Relaxed structures from a DFT study of interstitial Na at the I2 stacking fault on (0001) in CdS (P63mc)

They can include metastable forms and reference structures, such as a clean host or a free molecule. Learned potentials proposed many of the starting structures, and made any amorphous part.

A guest at one site (Cd96NaS96, charge +1), relaxed in r2SCAN:
193
Lattice="12.4917 -7.2121 0 0 14.4242 0 -2.082 -1.202 27.0713" pbc="T T T"
Cd 0 0 -0.001
Cd 4.157 -0.001 0.01
Cd 8.314 0 -0.001
Cd 2.078 3.6 0.01
Cd 6.236 3.6 0.01
Cd 4.157 7.2 -0.001
S 6.253 -3.628 2.518
S 10.381 -3.613 2.518
S 10.425 3.6 2.518
S -0.016 7.229 2.518
S 8.33 7.229 2.518
S 2.062 10.796 2.518
S 0.009 0.005 2.561
S 4.157 -0.005 2.578
S 8.305 0.005 2.561
S 2.074 3.603 2.578
S 6.24 3.603 2.577
S 4.157 7.19 2.561
Cd 4.157 -2.442 3.283
Cd -0.036 4.821 3.283
Cd 8.35 4.821 3.283
Cd 10.409 -6.008 3.359
Cd 8.313 -2.406 3.359
Cd 2.08 1.201 3.41
Cd 6.234 1.201 3.41
Cd 10.397 1.204 3.359
Cd 4.157 4.799 3.41
Cd 2.073 8.402 3.359
Cd 6.242 8.402 3.359
Cd 0.002 12.018 3.359
S 10.444 -5.985 5.916
S 4.157 -2.575 5.851
S 8.276 -2.387 5.916
S 10.363 1.227 5.916
S -0.151 4.888 5.851
S 8.466 4.888 5.851
S 2.071 8.361 5.916
S 6.244 8.361 5.916
S 0.039 12.037 5.916
S 2.14 1.236 5.991
S 6.174 1.236 5.991
S 4.157 4.729 5.991
Cd 4.157 -0.261 6.659
Cd 1.852 3.731 6.659
Cd 6.462 3.731 6.658
Cd 6.265 -3.675 6.768
Cd 10.333 -3.599 6.768
Cd 0.024 0.014 6.761
Cd 8.291 0.014 6.761
Cd 10.473 3.613 6.768
Cd 4.158 7.173 6.761
Cd -0.05 7.263 6.768
Cd 8.365 7.263 6.768
Cd 2.05 10.749 6.768
Na 4.158 2.401 7.899
S 6.243 -3.6 9.308
S 10.411 -3.616 9.308
S -0.026 -0.015 9.308
S 4.159 0.009 9.267
S 8.344 -0.015 9.308
S 2.087 3.597 9.267
S 6.229 3.596 9.267
S 10.397 3.596 9.308
S 0.004 7.207 9.308
S 4.159 7.233 9.308
S 8.313 7.206 9.308
S 2.074 10.824 9.308
Cd 10.391 -6.017 10.162
Cd 4.159 -2.417 10.157
Cd 8.333 -2.416 10.162
Cd 2.021 1.167 10.191
Cd 6.296 1.167 10.191
Cd 10.418 1.195 10.162
Cd -0.014 4.81 10.157
Cd 8.33 4.809 10.156
Cd 4.159 4.869 10.191
Cd 2.074 8.424 10.162
Cd 6.244 8.425 10.162
Cd -0.016 12.007 10.162
S 10.402 -6.016 12.699
S 4.16 -2.397 12.69
S 8.328 -2.408 12.7
S 2.077 1.199 12.707
S 6.242 1.199 12.708
S 10.409 1.197 12.7
S 0.005 4.801 12.69
S 4.16 4.807 12.708
S 8.315 4.8 12.69
S 2.079 8.416 12.7
S 6.241 8.416 12.7
S -0.009 12.016 12.699
Cd 10.412 -1.208 13.544
Cd 10.399 6.004 13.544
Cd 4.16 9.621 13.544
Cd 8.324 -4.81 13.551
Cd 2.072 -1.213 13.55
Cd 6.248 -1.213 13.552
Cd -0.014 2.401 13.55
Cd 4.16 2.402 13.552
Cd 8.334 2.401 13.552
Cd 2.074 6.017 13.552
Cd 6.246 6.017 13.552
Cd -0.004 9.614 13.551
S 8.324 -4.81 16.09
S 2.077 -1.205 16.087
S 6.242 -1.204 16.089
S 10.409 -1.206 16.084
S -0.004 2.401 16.087
S 4.16 2.402 16.087
S 8.324 2.401 16.089
S 2.078 6.008 16.089
S 6.241 6.008 16.089
S 10.402 6.006 16.084
S -0.004 9.614 16.09
S 4.16 9.617 16.084
Cd 6.242 -3.609 16.934
Cd 10.406 -3.609 16.933
Cd -0.007 -0.004 16.929
Cd 4.159 -0.003 16.932
Cd 8.327 -0.005 16.931
Cd 2.077 3.603 16.932
Cd 6.242 3.604 16.933
Cd 10.406 3.604 16.934
Cd -0.005 7.21 16.934
Cd 4.16 7.214 16.931
Cd 8.324 7.21 16.934
Cd 2.078 10.816 16.933
S 6.241 -3.609 19.477
S 10.407 -3.61 19.476
S -0.003 -0.002 19.472
S 4.156 -0.002 19.474
S 8.324 -0.003 19.474
S 2.077 3.6 19.474
S 6.239 3.602 19.475
S 10.405 3.603 19.476
S -0.005 7.209 19.477
S 4.159 7.21 19.474
S 8.323 7.209 19.476
S 2.077 10.817 19.476
Cd 8.324 -4.81 20.309
Cd 2.076 -1.204 20.312
Cd 6.239 -1.203 20.304
Cd 10.404 -1.207 20.31
Cd -0.004 2.4 20.312
Cd 4.158 2.4 20.313
Cd 8.322 2.401 20.308
Cd 2.078 6.004 20.304
Cd 6.24 6.006 20.308
Cd 10.407 6.008 20.305
Cd -0.004 9.614 20.309
Cd 4.157 9.613 20.31
S 8.323 -4.809 22.857
S 2.076 -1.203 22.861
S 6.233 -1.201 22.852
S 10.402 -1.208 22.858
S -0.004 2.399 22.861
S 4.156 2.399 22.861
S 8.32 2.403 22.857
S 2.076 5.998 22.852
S 6.241 6.004 22.857
S 10.411 6.01 22.853
S -0.003 9.613 22.857
S 4.155 9.613 22.858
Cd 6.239 -3.605 23.673
Cd 10.407 -3.612 23.689
Cd -0.004 -0.002 23.695
Cd 4.155 -0.002 23.694
Cd 8.317 -0.005 23.674
Cd 2.076 3.6 23.694
Cd 6.236 3.6 23.689
Cd 10.405 3.606 23.673
Cd -0.003 7.205 23.673
Cd 4.155 7.205 23.674
Cd 8.326 7.207 23.673
Cd 2.076 10.819 23.689
S 6.236 -3.599 26.227
S 10.409 -3.614 26.244
S 4.151 -0.001 26.25
S 8.31 -0.007 26.227
S 2.075 3.596 26.25
S 6.232 3.598 26.244
S 10.405 3.613 26.227
S 0.001 7.2 26.227
S 4.149 7.2 26.227
S 8.331 7.205 26.227
S 2.075 10.821 26.244
S -0.002 -0.001 26.25
Cd 8.312 -4.813 27.033
Cd 10.399 -1.198 27.033
Cd 8.329 2.399 27.033
Cd 6.242 6.014 27.033
Cd -0.013 9.605 27.033
Cd 4.162 9.605 27.033

A guest at one site (Cd96NaS96, charge +1), relaxed in r2SCAN:
193
Lattice="12.4917 -7.2121 0 0 14.4242 0 -2.082 -1.202 27.0713" pbc="T T T"
Cd 6.25 -3.61 -0.002
Cd 10.405 -3.604 0
Cd 6.252 3.608 0.005
Cd 0 7.217 -0.002
Cd 2.083 10.812 0
S 6.247 -3.607 2.547
S 10.411 -3.606 2.547
S -0.001 -0.001 2.542
S 4.163 -0.003 2.544
S 8.329 -0.002 2.538
S 2.079 3.606 2.544
S 10.407 3.607 2.542
S 0 7.213 2.547
S 4.164 7.214 2.538
S 8.328 7.208 2.542
S 2.083 10.819 2.547
S 6.247 3.606 2.552
Cd 10.409 -6.012 3.365
Cd 4.165 -2.405 3.375
Cd 8.33 -2.403 3.368
Cd 2.081 1.201 3.365
Cd 6.246 1.197 3.363
Cd 10.407 1.204 3.366
Cd 0 4.808 3.375
Cd 4.16 4.81 3.363
Cd 8.329 4.808 3.38
Cd 2.084 8.415 3.368
Cd 6.247 8.41 3.366
Cd -0.002 12.02 3.365
S 10.412 -6.012 5.919
S 4.166 -2.406 5.931
S 8.337 -2.401 5.92
S 2.079 1.2 5.919
S 6.244 1.192 5.917
S 10.402 1.208 5.919
S 0 4.81 5.931
S 4.154 4.811 5.917
S 8.326 4.807 5.934
S 2.089 8.42 5.92
S 6.248 8.404 5.919
S 0 12.023 5.919
Cd 6.258 -3.614 6.721
Cd 10.41 -3.612 6.744
Cd 0 0 6.743
Cd 4.159 0.003 6.744
Cd 8.328 0 6.746
Cd 2.082 3.6 6.743
Cd 6.233 3.598 6.719
Cd 10.415 3.608 6.746
Cd -0.001 7.226 6.721
Cd 4.164 7.211 6.746
Cd 8.333 7.215 6.746
Cd 2.077 10.821 6.744
S 6.278 -3.625 9.277
S 10.414 -3.619 9.306
S 0 0 9.303
S 4.15 0.003 9.306
S 8.328 0 9.305
S 2.078 3.593 9.305
S 6.213 3.587 9.276
S 10.419 3.616 9.307
S 0 7.25 9.277
S 4.164 7.212 9.305
S 8.341 7.215 9.307
S 2.073 10.828 9.306
Cd 4.192 -2.42 10.034
Cd 0 4.84 10.035
Cd 8.299 4.791 10.035
Cd 10.421 -6.016 10.142
Cd 8.338 -2.403 10.12
Cd 2.071 1.196 10.141
Cd 6.242 1.193 10.12
Cd 10.404 1.209 10.121
Cd 4.154 4.809 10.12
Cd 2.088 8.422 10.12
Cd 6.249 8.405 10.121
Cd 0 12.033 10.142
S 4.323 -2.496 12.606
S 8.168 4.716 12.606
S 0 4.991 12.606
S 10.47 -6.046 12.722
S 8.376 -2.428 12.678
S 2.021 1.167 12.722
S 6.201 1.171 12.678
S 10.405 1.255 12.679
S 4.115 4.784 12.678
S 6.29 8.383 12.679
S 2.086 8.467 12.678
S 0 12.089 12.722
Cd 2.327 -1.344 13.414
Cd 0 2.687 13.415
Cd 10.164 5.868 13.414
Cd 8.36 -4.827 13.53
Cd 6.324 -1.214 13.537
Cd 10.38 -1.13 13.537
Cd 8.279 2.341 13.537
Cd 4.131 2.385 13.53
Cd 6.167 5.998 13.537
Cd 2.111 6.083 13.537
Cd 4.212 9.553 13.537
Cd 0 9.653 13.53
Na 0 -0.001 14.371
S 2.028 -1.172 16.022
S 0 2.341 16.023
S 10.463 6.04 16.022
S 8.336 -4.814 16.072
S 6.24 -1.205 16.074
S 10.414 -1.207 16.075
S 4.155 2.398 16.072
S 8.328 2.409 16.074
S 2.077 6.006 16.074
S 6.251 6.007 16.075
S 0 9.625 16.072
S 4.163 9.621 16.075
Cd 6.254 -3.612 16.922
Cd 10.424 -3.618 16.904
Cd 4.147 -0.009 16.903
Cd 8.327 -0.001 16.926
Cd 2.067 3.595 16.904
Cd 6.237 3.6 16.922
Cd 10.411 3.623 16.903
Cd 0 7.221 16.922
Cd 4.163 7.211 16.926
Cd 8.344 7.203 16.903
Cd 2.08 10.835 16.903
Cd 0 -0.001 17.219
S 10.416 -3.61 19.446
S 4.158 -0.005 19.445
S 2.075 3.603 19.446
S 10.409 3.612 19.445
S 8.333 7.207 19.446
S 2.082 10.824 19.445
S 6.25 -3.609 19.461
S 8.327 -0.001 19.461
S 6.241 3.603 19.46
S 0 7.216 19.461
S 4.163 7.211 19.461
S -0.001 -0.001 19.659
Cd 8.333 -4.812 20.3
Cd 6.245 -1.203 20.3
Cd 10.41 -1.203 20.298
Cd 4.158 2.4 20.3
Cd 8.328 2.404 20.298
Cd 2.081 6.009 20.3
Cd 6.246 6.009 20.298
Cd 0 9.621 20.3
Cd 4.163 9.616 20.298
Cd 2.137 -1.234 20.367
Cd 0 2.467 20.367
Cd 10.354 5.977 20.367
S 8.329 -4.81 22.841
S 6.244 -1.202 22.841
S 10.409 -1.204 22.839
S 4.162 2.402 22.841
S 8.329 2.403 22.84
S 2.082 6.008 22.841
S 6.246 6.01 22.84
S 0 9.617 22.841
S 4.162 9.615 22.839
S 2.092 -1.209 22.891
S 0 2.416 22.891
S 10.399 6.003 22.891
Cd 6.244 -3.607 23.68
Cd 10.396 -3.598 23.703
Cd 0 -0.001 23.695
Cd 4.178 0.007 23.705
Cd 8.328 -0.001 23.68
Cd 2.096 3.613 23.704
Cd 6.246 3.605 23.678
Cd 10.409 3.589 23.704
Cd -0.001 7.21 23.68
Cd 4.164 7.212 23.68
Cd 8.313 7.219 23.703
Cd 2.083 10.801 23.703
S 6.245 -3.608 26.225
S 10.405 -3.603 26.243
S 0 -0.001 26.239
S 4.167 0.002 26.244
S 8.329 -0.001 26.225
S 2.086 3.606 26.244
S 6.245 3.605 26.224
S 10.41 3.6 26.243
S -0.001 7.211 26.225
S 4.165 7.212 26.225
S 8.323 7.214 26.243
S 2.083 10.812 26.243
Cd 2.083 -1.205 27.066
Cd 6.251 -1.206 27.062
Cd -0.001 2.405 27.066
Cd 8.322 2.401 27.065
Cd 2.082 6.015 27.062
Cd 6.241 6.005 27.065
Cd 10.408 6.008 27.064

A guest at one site (Cd96NaS96, charge +1), relaxed in r2SCAN:
193
Lattice="12.4917 -7.2121 0 0 14.4242 0 -2.082 -1.202 27.0713" pbc="T T T"
Cd 6.247 -3.608 0
Cd 10.407 -3.607 0.001
Cd 4.163 -0.002 0.003
Cd 8.33 -0.002 0.005
Cd 2.08 3.606 0.003
Cd 6.247 3.607 0.006
Cd 10.411 3.605 0
Cd -0.001 7.214 0
Cd 4.164 7.214 0.005
Cd 8.327 7.213 0
Cd 12.49 7.211 0.002
Cd 2.08 10.816 0.001
S 6.246 -3.608 2.544
S 10.407 -3.607 2.545
S -0.001 -0.001 2.544
S 4.162 -0.001 2.544
S 8.328 -0.002 2.546
S 2.081 3.604 2.545
S 6.246 3.606 2.548
S 10.408 3.604 2.544
S -0.001 7.213 2.544
S 4.163 7.212 2.546
S 8.326 7.211 2.544
S 2.08 10.816 2.545
Cd 10.408 -6.012 3.376
Cd 4.164 -2.406 3.375
Cd 8.326 -2.405 3.382
Cd 2.08 1.201 3.38
Cd 6.245 1.2 3.377
Cd 10.409 1.201 3.38
Cd -0.001 4.808 3.375
Cd 4.162 4.808 3.377
Cd 8.329 4.808 3.381
Cd 2.08 8.412 3.381
Cd 6.245 8.413 3.38
Cd -0.002 12.019 3.375
S 10.409 -6.014 5.923
S 4.164 -2.403 5.923
S 8.324 -2.405 5.93
S 2.08 1.201 5.927
S 6.243 1.197 5.924
S 10.408 1.201 5.929
S 0.001 4.807 5.923
S 4.159 4.807 5.924
S 8.327 4.808 5.929
S 2.08 8.411 5.93
S 6.244 8.413 5.929
S -0.004 12.021 5.923
Cd 10.411 -3.609 6.741
Cd 6.241 3.603 6.741
Cd 2.08 10.82 6.741
Cd 6.241 -3.608 6.756
Cd -0.001 -0.001 6.755
Cd 4.161 -0.001 6.755
Cd 8.325 0.001 6.756
Cd 2.079 3.604 6.755
Cd 10.41 3.605 6.756
Cd -0.003 7.208 6.756
Cd 4.163 7.209 6.756
Cd 8.327 7.213 6.756
S 6.237 -3.605 9.31
S 10.414 -3.61 9.294
S 0.001 0 9.309
S 4.16 0 9.309
S 8.322 0.004 9.31
S 2.08 3.602 9.309
S 6.239 3.602 9.294
S 10.415 3.607 9.31
S -0.004 7.204 9.31
S 4.165 7.204 9.31
S 8.331 7.216 9.31
S 2.081 10.824 9.294
Cd 10.415 -6.006 10.13
Cd 4.155 -2.402 10.13
Cd 8.333 -2.409 10.101
Cd 2.08 1.201 10.134
Cd 6.238 1.206 10.13
Cd 10.408 1.201 10.125
Cd -0.003 4.799 10.13
Cd 4.164 4.799 10.13
Cd 8.32 4.804 10.101
Cd 2.081 8.42 10.101
Cd 6.244 8.413 10.125
Cd 0.006 12.022 10.13
S 10.426 -6.005 12.693
S 4.151 -2.393 12.693
S 8.356 -2.42 12.658
S 2.082 1.202 12.696
S 6.23 1.207 12.693
S 10.41 1.202 12.686
S 0.003 4.791 12.693
S 4.161 4.791 12.693
S 8.3 4.792 12.658
S 2.082 8.446 12.658
S 6.246 8.414 12.686
S 0.013 12.031 12.693
Cd 6.271 -1.217 13.428
Cd 2.082 6.039 13.428
Cd 10.385 5.995 13.428
Cd 8.331 -4.815 13.504
Cd 2.082 -1.188 13.546
Cd 10.417 -1.201 13.504
Cd 0.012 2.397 13.546
Cd 4.152 2.397 13.545
Cd 8.325 2.397 13.504
Cd 6.238 6.011 13.504
Cd -0.005 9.622 13.504
Cd 4.169 9.622 13.504
S 6.389 -1.284 15.995
S 10.268 5.928 15.995
S 2.083 6.175 15.995
S 8.369 -4.833 16.062
S 10.453 -1.224 16.062
S 2.083 -1.126 16.129
S 0.066 2.367 16.129
S 4.099 2.367 16.129
S 8.288 2.379 16.062
S 6.204 5.988 16.062
S -0.001 9.665 16.062
S 4.167 9.665 16.062
Cd -0.222 -0.128 16.809
Cd 4.387 -0.128 16.808
Cd 2.083 3.863 16.808
Cd 6.289 -3.66 16.915
Cd 10.444 -3.625 16.91
Cd 8.397 -0.009 16.915
Cd 6.214 3.588 16.91
Cd 10.368 3.552 16.914
Cd 8.26 7.203 16.915
Cd -0.025 7.277 16.915
Cd 4.191 7.277 16.915
Cd 2.083 10.857 16.91
Na 2.083 1.203 18.046
S 0.012 0.007 19.415
S 4.153 0.007 19.415
S 2.083 3.593 19.415
S 6.236 -3.603 19.454
S 10.391 -3.594 19.455
S 8.321 0.008 19.455
S 6.266 3.618 19.455
S 10.421 3.609 19.454
S -0.002 7.203 19.455
S 4.167 7.203 19.455
S 8.336 7.22 19.454
S 2.083 10.797 19.455
Cd 8.315 -4.803 20.309
Cd 2.083 -1.265 20.342
Cd 6.255 -1.206 20.305
Cd 10.4 -1.193 20.309
Cd -0.054 2.436 20.342
Cd 4.219 2.436 20.342
Cd 8.342 2.41 20.309
Cd 2.083 6.02 20.305
Cd 6.257 6.02 20.309
Cd 10.402 6.006 20.305
Cd -0.002 9.603 20.309
Cd 4.167 9.603 20.309
S 8.327 -4.807 22.846
S 6.243 -1.2 22.837
S 10.409 -1.201 22.846
S 8.329 2.405 22.846
S 2.082 6.006 22.837
S 6.247 6.011 22.846
S 10.414 6.012 22.837
S 0.001 9.615 22.846
S 4.164 9.615 22.846
S 2.083 -1.202 22.858
S 0.001 2.405 22.858
S 4.164 2.404 22.858
Cd 6.245 -3.606 23.691
Cd 10.401 -3.601 23.698
Cd -0.005 -0.003 23.7
Cd 4.17 -0.003 23.703
Cd 8.327 0.001 23.691
Cd 2.083 3.613 23.703
Cd 6.255 3.611 23.698
Cd 10.411 3.606 23.691
Cd 0 7.211 23.691
Cd 4.165 7.211 23.691
Cd 8.329 7.213 23.691
Cd 2.082 10.808 23.698
S 6.245 -3.605 26.229
S 10.409 -3.606 26.235
S 0 0 26.234
S 4.164 0 26.237
S 8.326 -0.001 26.229
S 2.082 3.606 26.237
S 6.246 3.606 26.235
S 10.41 3.606 26.23
S 0.001 7.211 26.229
S 4.163 7.211 26.229
S 8.328 7.212 26.23
S 2.082 10.817 26.235

A guest at one site (Cd96NaS96, charge +1), relaxed in r2SCAN:
193
Lattice="12.4917 -7.2121 0 0 14.4242 0 -2.082 -1.202 27.0713" pbc="T T T"
S 6.238 -3.598 2.531
S 10.419 -3.604 2.53
S 0.003 0.002 2.549
S 8.323 0.002 2.546
S 10.399 3.608 2.528
S 0.003 7.202 2.531
S 4.163 7.207 2.546
S 8.324 7.202 2.528
S 2.088 10.825 2.53
S 4.163 0.005 2.552
S 2.086 3.603 2.552
S 6.241 3.603 2.553
Cd 10.399 -6.009 3.338
Cd 8.331 -2.413 3.338
Cd 10.418 1.203 3.336
Cd 2.076 8.421 3.338
Cd 6.251 8.421 3.336
Cd -0.005 12.01 3.338
Cd 4.163 -2.398 3.371
Cd 2.083 1.203 3.378
Cd 6.244 1.202 3.378
Cd 0.004 4.805 3.371
Cd 4.163 4.807 3.378
Cd 8.323 4.805 3.369
S 10.385 -6.008 5.894
S 4.163 -2.391 5.931
S 8.337 -2.426 5.894
S 2.077 1.199 5.946
S 6.249 1.199 5.945
S 10.433 1.204 5.892
S 0.011 4.801 5.931
S 4.163 4.813 5.945
S 8.316 4.801 5.93
S 2.067 8.433 5.894
S 6.259 8.433 5.892
S -0.01 11.998 5.894
Cd 6.248 -3.598 6.736
Cd 10.415 -3.614 6.736
Cd -0.032 -0.019 6.655
Cd 8.359 -0.019 6.655
Cd 10.403 3.598 6.736
Cd 0.008 7.21 6.736
Cd 4.163 7.248 6.655
Cd 8.317 7.21 6.736
Cd 2.078 10.827 6.736
Cd 4.163 0.003 6.766
Cd 2.084 3.604 6.766
Cd 6.243 3.604 6.765
S -0.161 -0.093 9.225
S 8.488 -0.093 9.225
S 4.163 7.397 9.225
S 6.252 -3.552 9.292
S 10.453 -3.639 9.293
S 4.164 0.069 9.344
S 2.142 3.571 9.344
S 6.185 3.571 9.344
S 10.365 3.573 9.293
S 0.05 7.19 9.292
S 8.277 7.19 9.293
S 2.075 10.872 9.293
Cd 1.837 1.06 10.025
Cd 6.49 1.06 10.025
Cd 4.164 5.09 10.025
Cd 4.164 -2.371 10.14
Cd 0.029 4.791 10.14
Cd 8.298 4.791 10.14
Cd 10.33 -6.022 10.152
Cd 8.377 -2.467 10.152
Cd 10.488 1.19 10.152
Cd 2.052 8.488 10.152
Cd 6.275 8.488 10.152
Cd -0.05 11.957 10.152
Na 4.164 2.404 10.988
S 2.134 1.232 12.637
S 6.193 1.232 12.637
S 4.164 4.747 12.637
S 10.415 -6.012 12.689
S 4.164 -2.399 12.682
S 8.326 -2.399 12.689
S 10.403 1.201 12.69
S 0.004 4.805 12.682
S 8.322 4.805 12.682
S 2.085 8.409 12.689
S 6.242 8.409 12.69
S 0.001 12.025 12.689
Cd 8.327 -4.808 13.539
Cd 2.087 -1.187 13.514
Cd 6.24 -1.186 13.515
Cd 10.415 -1.206 13.536
Cd 0.016 2.401 13.514
Cd 8.311 2.4 13.515
Cd 2.093 5.997 13.514
Cd 6.234 5.997 13.515
Cd 10.403 6.006 13.536
Cd 0 9.616 13.539
Cd 4.163 9.622 13.536
Cd 4.164 2.404 13.832
S 8.327 -4.808 16.075
S 2.078 -1.194 16.057
S 6.249 -1.193 16.058
S 10.414 -1.205 16.075
S 0.005 2.397 16.057
S 8.321 2.397 16.058
S 2.091 6.008 16.058
S 6.236 6.008 16.058
S 10.404 6.007 16.075
S -0.001 9.616 16.075
S 4.163 9.621 16.076
S 4.163 2.404 16.272
Cd 6.248 -3.6 16.915
Cd 10.414 -3.612 16.915
Cd -0.006 -0.004 16.925
Cd 8.333 -0.004 16.926
Cd 10.405 3.6 16.915
Cd 0.007 7.211 16.915
Cd 4.163 7.218 16.926
Cd 8.32 7.211 16.915
Cd 2.079 10.825 16.915
Cd 4.163 -0.066 16.974
Cd 2.024 3.639 16.974
Cd 6.303 3.639 16.976
S 6.246 -3.603 19.456
S 10.411 -3.609 19.457
S -0.002 -0.001 19.463
S 4.163 -0.013 19.501
S 8.328 -0.001 19.465
S 2.07 3.612 19.501
S 6.256 3.612 19.503
S 10.407 3.604 19.456
S 0.002 7.212 19.456
S 4.163 7.213 19.465
S 8.324 7.211 19.456
S 2.08 10.821 19.457
Cd 8.327 -4.808 20.296
Cd 2.069 -1.209 20.32
Cd 6.257 -1.21 20.321
Cd 10.414 -1.205 20.298
Cd -0.013 2.397 20.32
Cd 4.162 2.403 20.305
Cd 8.34 2.397 20.321
Cd 2.081 6.024 20.321
Cd 6.246 6.024 20.321
Cd 10.405 6.008 20.297
Cd -0.001 9.616 20.296
Cd 4.163 9.621 20.298
S 8.327 -4.808 22.842
S 10.411 -1.203 22.843
S 10.409 6.01 22.843
S -0.001 9.616 22.842
S 4.163 9.618 22.843
S 2.078 -1.201 22.86
S 6.247 -1.203 22.86
S -0.002 2.4 22.86
S 4.161 2.403 22.851
S 8.331 2.402 22.861
S 2.081 6.012 22.86
S 6.245 6.014 22.861
Cd 6.246 -3.61 23.683
Cd 10.407 -3.606 23.679
Cd -0.006 -0.003 23.693
Cd 4.162 0.001 23.687
Cd 8.332 -0.004 23.687
Cd 2.081 3.605 23.687
Cd 6.243 3.605 23.678
Cd 10.414 3.609 23.683
Cd -0.003 7.215 23.683
Cd 4.162 7.218 23.687
Cd 8.332 7.214 23.683
Cd 2.081 10.816 23.679
S 6.246 -3.605 26.231
S 10.414 -3.609 26.227
S -0.001 0 26.24
S 4.161 0.001 26.237
S 8.327 -0.003 26.235
S 2.081 3.604 26.237
S 6.239 3.602 26.227
S 10.409 3.609 26.231
S 0.001 7.213 26.231
S 4.16 7.214 26.235
S 8.33 7.211 26.231
S 2.081 10.824 26.227
Cd 8.331 -4.807 27.049
Cd 8.324 2.406 27.045
Cd 6.245 6.007 27.045
Cd 0.002 9.619 27.049
Cd 4.161 -4.804 27.05
Cd -2.081 -1.201 27.066
Cd 2.081 -1.201 27.067
Cd 6.242 -1.202 27.061
Cd 0 2.404 27.067
Cd 4.161 2.403 27.068
Cd -2.081 6.006 27.05
Cd 2.08 6.007 27.061
